Relaxed structures: R-3c LaAlO3(10-14) on P21/m ZrSe3(001)

1 cell of LaAlO3(10-14) on 2 of ZrSe3(001), with [1-210] along [100]; the film is strained by +1.3% and −0.5% in the plane and +0.1% along its normal. The learned potential PET-MAD placed the film on the substrate, for up to three pairs of terminations. DFT then relaxed up to 6 Å on each side of the interface, with the rest of the substrate held and the rest of the film rigid, and the same atoms of each slab alone.

The interface (14 Al, 14 La, 42 O, 36 Se and 12 Zr atoms), relaxed in r2SCAN+rVV10:
118
Lattice="0 5.4177 0 -7.522 0 0 0 0 60.48" pbc="T T F"
Se -6.58 5.232 7.444
Se -2.819 5.232 7.444
Se -6.589 2.155 7.468
Se -2.828 2.155 7.468
Zr -4.704 0.978 9.089
Zr -0.943 0.978 9.089
Se -4.701 3.69 10.076
Se -0.94 3.69 10.076
Se -6.583 0.977 11.071
Se -2.822 0.977 11.071
Zr -6.582 3.688 12.057
Zr -2.821 3.688 12.057
Se -4.701 2.49 13.662
Se -0.94 2.49 13.662
Se -4.701 4.844 13.719
Se -0.94 4.844 13.719
Se -6.582 1.056 16.898
Se -2.821 1.056 16.898
Se -6.582 3.41 16.956
Se -2.821 3.41 16.956
Zr -4.701 2.211 18.56
Zr -0.94 2.211 18.56
Se -4.701 4.924 19.533
Se -0.94 4.924 19.533
Se -6.582 2.209 20.549
Se -2.821 2.209 20.549
Zr -6.582 4.922 21.521
Zr -2.821 4.922 21.521
Se -4.701 3.724 23.126
Se -0.94 3.724 23.126
Se -4.701 0.66 23.183
Se -0.94 0.66 23.183
Se -6.582 2.29 26.363
Se -2.821 2.29 26.363
Se -6.582 4.644 26.42
Se -2.821 4.644 26.42
Zr -4.701 3.445 28.024
Zr -0.94 3.445 28.024
Se -4.701 0.737 28.991
Se -0.94 0.741 28.991
Se -2.821 3.43 30.011
Se -6.582 3.459 30.011
Zr -2.82 0.702 30.978
Zr -6.581 0.773 30.978
Se -4.65 1.921 32.589
Se -0.991 1.898 32.623
Se -4.752 4.994 32.622
Se -0.89 4.97 32.589
O -6.534 2.394 35.086
O -2.775 4.466 35.085
La -4.636 3.422 36.007
La -0.875 3.438 36.005
O -0.876 0.681 36.054
O -4.637 0.761 36.061
Al -2.762 0.512 36.169
Al -6.525 0.93 36.17
O -2.722 2.19 37.155
O -6.488 4.669 37.155
O -6.569 1.915 37.675
O -2.802 4.943 37.674
O -4.646 3.344 38.732
O -0.885 3.515 38.743
La -4.64 0.732 38.773
La -0.88 0.71 38.775
Al -6.527 3.423 38.753
Al -2.767 3.436 38.753
O -2.701 1.955 39.959
O -6.453 4.904 39.959
O -6.603 2.211 40.239
O -2.853 4.648 40.237
O -0.895 0.574 41.427
Al -6.534 0.72 41.437
Al -2.772 0.719 41.437
O -4.651 0.864 41.444
La -4.655 3.424 41.437
La -0.895 3.435 41.437
O -2.668 2.146 42.703
O -6.445 4.714 42.701
O -6.642 2 42.845
O -2.867 4.852 42.843
La -4.663 0.726 44.109
La -0.902 0.715 44.109
O -4.663 3.283 44.098
Al -6.541 3.428 44.108
Al -2.78 3.429 44.108
O -0.897 3.573 44.116
O -2.691 2.005 45.372
O -6.436 4.855 45.374
O -6.636 2.143 45.514
O -2.888 4.709 45.516
O -0.909 0.574 46.77
Al -6.548 0.72 46.78
Al -2.787 0.719 46.78
O -4.665 0.864 46.787
La -4.67 3.424 46.78
La -0.909 3.435 46.78
O -2.705 2.203 47.977
O -6.478 4.653 47.975
O -6.626 1.96 48.237
O -2.857 4.896 48.238
La -4.679 0.733 49.433
La -0.92 0.71 49.436
O -4.674 3.341 49.453
Al -6.554 3.429 49.452
Al -2.792 3.428 49.452
O -0.913 3.514 49.464
O -2.754 1.926 50.539
O -6.507 4.929 50.538
O -6.594 2.173 51.029
O -2.837 4.684 51.029
Al -6.554 0.497 52.049
Al -2.796 0.942 52.051
O -0.921 0.677 52.166
O -4.683 0.762 52.173
La -4.686 3.42 52.179
La -0.925 3.44 52.176
O -2.783 2.423 53.128
O -6.546 4.431 53.127

The strained slab of R-3c LaAlO3(10-14) alone (14 Al, 14 La and 42 O atoms), relaxed in r2SCAN+rVV10:
70
Lattice="0 5.4177 0 -7.522 0 0 0 0 32" pbc="T T F"
O -6.531 2.412 6.973
O -2.772 4.445 6.973
O -0.873 0.678 7.937
O -4.634 0.76 7.943
La -4.631 3.419 7.911
La -0.87 3.437 7.909
Al -2.759 0.497 8.051
Al -6.522 0.942 8.052
O -2.717 2.179 9.057
O -6.482 4.677 9.057
O -6.568 1.921 9.563
O -2.801 4.936 9.562
O -4.643 3.338 10.628
Al -6.524 3.424 10.649
Al -2.764 3.432 10.649
O -0.882 3.517 10.639
La -4.638 0.73 10.662
La -0.878 0.709 10.664
O -2.696 1.955 11.854
O -6.447 4.902 11.854
O -6.601 2.207 12.13
O -2.851 4.649 12.128
O -0.891 0.573 13.319
Al -6.53 0.719 13.329
Al -2.769 0.718 13.329
O -4.647 0.863 13.336
La -4.652 3.423 13.329
La -0.891 3.434 13.329
O -2.664 2.145 14.594
O -6.441 4.713 14.592
O -6.638 1.999 14.737
O -2.864 4.851 14.735
La -4.66 0.725 16
La -0.898 0.714 16
O -4.659 3.282 15.99
Al -6.537 3.427 16
Al -2.776 3.428 16
O -0.893 3.572 16.008
O -2.688 2.004 17.264
O -6.432 4.854 17.266
O -6.632 2.142 17.406
O -2.884 4.708 17.408
O -0.905 0.573 18.662
Al -6.544 0.719 18.672
Al -2.783 0.718 18.672
O -4.661 0.863 18.679
La -4.666 3.423 18.672
La -0.906 3.434 18.672
O -2.702 2.201 19.869
O -6.475 4.652 19.867
O -6.623 1.959 20.129
O -2.854 4.895 20.13
La -4.676 0.731 21.325
La -0.916 0.709 21.327
O -4.671 3.34 21.345
Al -6.55 3.428 21.344
Al -2.788 3.426 21.344
O -0.909 3.513 21.356
O -2.75 1.925 22.431
O -6.503 4.928 22.43
O -6.59 2.172 22.921
O -2.833 4.683 22.921
Al -6.551 0.496 23.941
Al -2.792 0.941 23.943
O -0.918 0.675 24.058
O -4.679 0.761 24.064
La -4.682 3.419 24.071
La -0.922 3.439 24.068
O -2.779 2.422 25.02
O -6.542 4.43 25.019

The interface (14 Al, 14 La, 42 O, 36 Se and 12 Zr atoms), relaxed in r2SCAN+rVV10:
118
Lattice="0 5.4177 0 -7.522 0 0 0 0 60.48" pbc="T T F"
Se -6.58 5.232 7.435
Se -2.819 5.232 7.435
Se -6.589 2.155 7.46
Se -2.828 2.155 7.46
Zr -4.704 0.978 9.08
Zr -0.943 0.978 9.08
Se -4.701 3.69 10.067
Se -0.94 3.69 10.067
Se -6.583 0.977 11.062
Se -2.822 0.977 11.062
Zr -6.582 3.688 12.049
Zr -2.821 3.688 12.049
Se -4.701 2.49 13.653
Se -0.94 2.49 13.653
Se -4.701 4.844 13.71
Se -0.94 4.844 13.71
Se -6.582 1.056 16.89
Se -2.821 1.056 16.89
Se -6.582 3.41 16.947
Se -2.821 3.41 16.947
Zr -4.701 2.211 18.552
Zr -0.94 2.211 18.552
Se -4.701 4.924 19.524
Se -0.94 4.924 19.524
Se -6.582 2.209 20.54
Se -2.821 2.209 20.54
Zr -6.582 4.922 21.513
Zr -2.821 4.922 21.513
Se -4.701 3.724 23.117
Se -0.94 3.724 23.117
Se -4.701 0.66 23.175
Se -0.94 0.66 23.175
Se -6.582 2.29 26.354
Se -2.821 2.29 26.354
Se -6.582 4.644 26.411
Se -2.821 4.644 26.411
Zr -4.701 3.445 28.016
Zr -0.94 3.445 28.016
Se -4.701 0.746 28.981
Se -0.939 0.747 28.983
Se -6.581 3.444 30.003
Se -2.821 3.445 30.002
Zr -6.577 0.742 30.972
Zr -2.823 0.743 30.971
Se -4.697 4.929 32.49
Se -0.938 4.92 32.482
Se -0.94 1.846 32.719
Se -4.701 1.856 32.705
O -6.543 3.946 35.002
O -2.821 3.953 35.049
O -4.687 0.364 35.947
La -0.916 2.949 35.944
O -0.916 0.209 36.004
La -4.684 2.916 35.997
Al -2.818 0.015 36.126
Al -6.545 5.414 36.105
O -6.616 1.565 37.247
O -2.749 1.619 37.18
O -6.465 4.315 37.523
O -2.894 4.377 37.591
La -0.905 0.201 38.7
O -4.681 2.734 38.725
Al -6.563 2.895 38.711
Al -2.802 2.881 38.71
O -0.924 2.988 38.683
La -4.694 0.208 38.754
O -2.7 1.43 39.945
O -6.668 1.534 40.044
O -6.478 4.237 40.067
O -2.889 4.126 40.172
O -0.922 0.034 41.398
Al -6.566 0.179 41.391
Al -2.805 0.178 41.391
O -4.688 0.324 41.381
La -4.689 2.881 41.391
La -0.927 2.892 41.391
O -2.717 1.602 42.654
O -6.462 4.17 42.656
O -6.661 1.465 42.797
O -2.914 4.316 42.799
La -4.695 0.183 44.062
La -0.935 0.172 44.062
O -4.691 2.743 44.07
Al -6.574 2.887 44.062
Al -2.812 2.888 44.062
O -0.934 3.033 44.052
O -2.708 1.462 45.328
O -6.485 4.311 45.326
O -6.682 1.607 45.47
O -2.907 4.173 45.468
O -0.937 0.034 46.741
Al -6.581 0.179 46.734
Al -2.82 0.178 46.734
O -4.703 0.324 46.724
La -4.703 2.881 46.734
La -0.942 2.892 46.734
O -6.491 4.132 47.95
O -2.733 1.54 48.063
O -2.908 4.242 48.052
O -6.671 1.44 48.164
La -4.694 0.213 49.365
La -0.964 0.206 49.41
O -4.704 2.752 49.394
Al -6.58 2.882 49.407
Al -2.826 2.895 49.406
O -0.94 2.981 49.423
O -6.503 4.377 50.532
O -2.907 4.318 50.596
O -2.776 1.556 50.845
O -6.628 1.61 50.92
Al -6.569 0.017 52.005
Al -2.838 5.413 52.027
La -4.701 2.931 52.105
La -0.948 2.963 52.141
O -0.95 0.238 52.152
O -4.697 0.371 52.21
O -6.571 3.922 53.062
O -2.838 3.907 53.105

The strained slab of R-3c LaAlO3(10-14) alone (14 Al, 14 La and 42 O atoms), relaxed in r2SCAN+rVV10:
70
Lattice="0 5.4177 0 -7.522 0 0 0 0 32" pbc="T T F"
O -6.546 3.904 6.951
O -2.809 3.916 6.998
O -4.684 0.36 7.85
O -0.91 0.227 7.915
La -4.681 2.909 7.931
La -0.911 2.933 7.892
Al -6.54 5.396 8.029
Al -2.814 5.416 8.051
O -2.754 1.6 9.126
O -6.602 1.549 9.194
O -6.462 4.31 9.46
O -2.889 4.371 9.526
La -0.901 0.197 10.638
Al -6.557 2.889 10.649
Al -2.8 2.874 10.649
O -0.92 2.977 10.612
La -4.69 0.205 10.688
O -4.677 2.733 10.666
O -2.696 1.425 11.885
O -6.664 1.53 11.984
O -6.478 4.231 12.004
O -2.881 4.119 12.109
O -0.918 0.028 13.336
Al -6.562 0.173 13.329
Al -2.801 0.172 13.329
O -4.684 0.318 13.319
La -4.684 2.874 13.329
La -0.923 2.886 13.329
O -2.712 1.596 14.592
O -6.457 4.164 14.594
O -6.657 1.458 14.735
O -2.909 4.309 14.736
La -4.691 0.177 16
La -0.931 0.166 16
O -4.686 2.737 16.007
Al -6.569 2.881 16
Al -2.808 2.881 16
O -0.93 3.026 15.99
O -2.703 1.455 17.265
O -6.481 4.305 17.264
O -6.678 1.601 17.408
O -2.903 4.167 17.406
O -0.932 0.028 18.678
Al -6.576 0.173 18.671
Al -2.815 0.172 18.671
O -4.698 0.318 18.661
La -4.699 2.874 18.671
La -0.937 2.886 18.671
O -6.487 4.125 19.887
O -2.728 1.534 20.001
O -2.904 4.236 19.99
O -6.666 1.433 20.101
La -4.69 0.206 21.302
La -0.959 0.2 21.347
O -4.7 2.746 21.331
Al -6.576 2.875 21.344
Al -2.821 2.888 21.343
O -0.936 2.974 21.36
O -2.903 4.311 22.533
O -6.499 4.371 22.469
O -2.771 1.549 22.783
O -6.624 1.603 22.858
Al -6.565 0.01 23.943
La -4.697 2.924 24.043
Al -2.834 5.407 23.965
O -0.946 0.232 24.09
O -4.692 0.365 24.148
La -0.944 2.956 24.079
O -6.566 3.916 24.999
O -2.833 3.9 25.043

The interface (14 Al, 14 La, 42 O, 36 Se and 12 Zr atoms), relaxed in r2SCAN+rVV10:
118
Lattice="0 5.4177 0 -7.522 0 0 0 0 60.48" pbc="T T F"
Se -6.58 5.232 7.43
Se -2.819 5.232 7.43
Se -6.589 2.155 7.455
Se -2.828 2.155 7.455
Zr -4.704 0.978 9.076
Zr -0.943 0.978 9.076
Se -4.701 3.69 10.063
Se -0.94 3.69 10.063
Se -6.583 0.977 11.058
Se -2.822 0.977 11.058
Zr -6.582 3.688 12.044
Zr -2.821 3.688 12.044
Se -4.701 2.49 13.649
Se -0.94 2.49 13.649
Se -4.701 4.844 13.706
Se -0.94 4.844 13.706
Se -6.582 1.056 16.885
Se -2.821 1.056 16.885
Se -6.582 3.41 16.943
Se -2.821 3.41 16.943
Zr -4.701 2.211 18.547
Zr -0.94 2.211 18.547
Se -4.701 4.924 19.52
Se -0.94 4.924 19.52
Se -6.582 2.209 20.536
Se -2.821 2.209 20.536
Zr -6.582 4.922 21.508
Zr -2.821 4.922 21.508
Se -4.701 3.724 23.113
Se -0.94 3.724 23.113
Se -4.701 0.66 23.17
Se -0.94 0.66 23.17
Se -6.582 2.29 26.349
Se -2.821 2.29 26.349
Se -6.582 4.644 26.407
Se -2.821 4.644 26.407
Zr -4.701 3.445 28.011
Zr -0.94 3.445 28.011
Se -4.702 0.741 28.978
Se -0.941 0.736 28.978
Se -2.821 3.43 29.997
Se -6.582 3.459 29.997
Zr -2.822 0.702 30.964
Zr -6.583 0.773 30.964
Se -4.651 1.892 32.618
Se -0.992 1.928 32.568
Se -4.752 4.964 32.567
Se -0.889 5 32.618
O -6.654 2.411 35.068
O -2.891 4.453 35.068
O -4.797 0.669 36.032
O -1.036 0.778 36.04
La -4.798 3.442 36.006
La -1.037 3.422 36.008
Al -2.909 0.506 36.149
Al -6.667 0.941 36.149
O -2.964 2.17 37.182
O -6.719 4.694 37.182
O -6.608 1.937 37.635
O -2.855 4.928 37.635
O -1.026 3.324 38.729
O -4.787 3.539 38.743
La -4.785 0.716 38.77
La -1.024 0.731 38.769
Al -6.666 3.407 38.751
Al -2.904 3.457 38.751
O -2.982 2.031 40.034
O -6.753 4.832 40.032
O -6.578 2.135 40.158
O -2.803 4.729 40.158
O -4.783 0.577 41.425
Al -6.661 0.722 41.435
Al -2.9 0.722 41.435
O -1.017 0.866 41.442
La -4.784 3.437 41.435
La -1.022 3.426 41.435
O -6.556 2.148 42.701
O -2.812 4.716 42.699
O -3.009 2.002 42.843
O -6.756 4.854 42.841
La -4.79 0.717 44.107
La -1.03 0.728 44.107
O -1.029 3.285 44.097
Al -6.668 3.431 44.106
Al -2.907 3.43 44.107
O -4.785 3.575 44.114
O -6.58 2.007 45.37
O -2.803 4.857 45.372
O -3.002 2.145 45.513
O -6.777 4.711 45.514
O -4.798 0.577 46.768
Al -6.676 0.722 46.778
Al -2.915 0.722 46.778
O -1.032 0.866 46.785
La -4.798 3.437 46.778
La -1.036 3.426 46.778
O -3.006 2.13 48.049
O -6.755 4.728 48.048
O -6.584 2.034 48.162
O -2.833 4.826 48.16
La -4.799 0.716 49.436
La -1.038 0.731 49.434
O -1.029 3.321 49.451
Al -6.672 3.448 49.451
Al -2.912 3.413 49.45
O -4.789 3.538 49.463
O -2.966 1.946 50.572
O -6.735 4.913 50.573
O -6.614 2.154 50.999
O -2.847 4.707 50.999
Al -6.672 0.49 52.066
Al -2.908 0.952 52.067
O -4.78 0.659 52.183
O -1.019 0.783 52.192
La -4.777 3.446 52.174
La -1.017 3.417 52.175
O -2.928 2.439 53.142
O -6.687 4.418 53.142

The strained slab of R-3c LaAlO3(10-14) alone (14 Al, 14 La and 42 O atoms), relaxed in r2SCAN+rVV10:
70
Lattice="0 5.4177 0 -7.522 0 0 0 0 32" pbc="T T F"
O -6.661 2.433 6.957
O -2.898 4.432 6.957
O -4.801 0.673 7.914
O -1.04 0.773 7.922
La -4.804 3.443 7.912
La -1.042 3.422 7.914
Al -2.913 0.492 8.032
Al -6.671 0.955 8.031
O -2.966 2.16 9.087
O -6.721 4.704 9.086
O -6.614 1.943 9.524
O -2.861 4.921 9.524
O -1.03 3.325 10.627
Al -6.67 3.41 10.648
O -4.791 3.538 10.64
Al -2.908 3.454 10.648
La -4.79 0.717 10.661
La -1.029 0.73 10.66
O -2.987 2.034 11.932
O -6.758 4.829 11.931
O -6.582 2.131 12.05
O -2.808 4.733 12.049
O -4.788 0.577 13.318
Al -6.666 0.722 13.328
Al -2.905 0.723 13.328
O -1.022 0.867 13.335
La -4.788 3.438 13.328
La -1.027 3.427 13.328
O -6.561 2.148 14.594
O -2.817 4.716 14.592
O -3.013 2.003 14.736
O -6.761 4.854 14.734
La -4.795 0.718 16
La -1.034 0.729 16
O -1.034 3.286 15.99
Al -6.673 3.432 16
Al -2.912 3.431 16
O -4.79 3.575 16.007
O -6.585 2.007 17.263
O -2.807 4.857 17.265
O -3.007 2.145 17.406
O -6.781 4.712 17.408
O -4.802 0.577 18.661
Al -6.68 0.722 18.671
Al -2.919 0.723 18.671
O -1.036 0.867 18.678
La -4.803 3.438 18.671
La -1.041 3.427 18.671
O -3.011 2.131 19.942
O -6.76 4.729 19.942
O -6.589 2.034 20.055
O -2.838 4.826 20.053
La -4.804 0.717 21.329
La -1.043 0.731 21.327
O -1.034 3.321 21.344
Al -6.677 3.449 21.344
Al -2.917 3.413 21.343
O -4.794 3.539 21.356
O -2.971 1.946 22.465
O -6.739 4.914 22.467
O -6.619 2.154 22.892
O -2.852 4.707 22.892
Al -6.677 0.491 23.959
Al -2.913 0.953 23.96
O -4.785 0.659 24.076
O -1.024 0.783 24.085
La -4.782 3.447 24.067
La -1.022 3.418 24.068
O -2.933 2.44 25.035
O -6.692 4.418 25.036
